Relaxed point defects in Zr2TiN3 (Immm)

Each is one defect in a periodic cell, named by the atoms that it adds and removes. Nearby atoms may have rearranged, and its site needn't be the most stable one. Unless it was free, the lattice is the bulk crystal's, which may come from another functional.

F in place of one N atom (FN26Ti9Zr18), relaxed in PBEsol:
54
Lattice="0 0 9.4306 9.434 0 0 -4.717 6.696 -4.7153" pbc="T T T"
Zr 1.577 2.231 -1.554
Zr -1.553 2.255 -1.551
Zr 4.707 2.254 -1.551
N -1.582 4.483 -1.509
N 1.577 4.466 -1.494
N 4.736 4.483 -1.509
Ti 6.294 0.003 0.043
N 0.015 2.197 0.02
N 3.139 2.198 0.021
N 6.294 2.235 -0.005
Ti -0.021 4.42 -0.025
Ti 3.175 4.421 -0.025
Ti -3.14 4.472 0.014
F 1.577 0.003 1.525
N 4.687 0.003 1.504
N 7.901 0.003 1.504
N -1.563 4.469 1.504
N 1.577 4.475 1.499
N 4.717 4.469 1.504
Zr -1.571 2.236 1.568
Zr 4.725 2.235 1.568
Zr 1.577 2.373 1.576
Zr 6.294 0.002 3.126
N 0.019 2.218 3.206
N 3.135 2.218 3.206
N 6.294 2.235 3.221
Zr -0.01 4.447 3.165
Zr 3.163 4.447 3.165
Zr -3.14 4.47 3.161
Zr 3.241 0.003 3.256
Zr 9.348 0.002 3.255
N 1.577 0.002 4.698
N 4.732 0.003 4.73
N 7.857 0.003 4.729
Ti 1.577 2.229 4.729
Ti -1.542 2.281 4.69
Ti 4.696 2.282 4.69
N -1.579 4.503 4.736
N 1.577 4.466 4.711
N 4.732 4.503 4.736
N 0 2.232 6.219
N 3.154 2.232 6.219
N 6.294 2.227 6.215
Zr 0.031 0.003 6.282
Zr 3.123 0.003 6.282
Zr 6.294 0.003 6.283
Zr 6.294 4.329 6.292
Zr 0.008 4.466 6.283
Zr 3.146 4.465 6.283
N 4.75 0.003 7.91
N 7.839 0.003 7.91
N 1.576 0.003 7.984
Ti 3.33 0.002 9.279
Ti 9.258 0.002 9.28
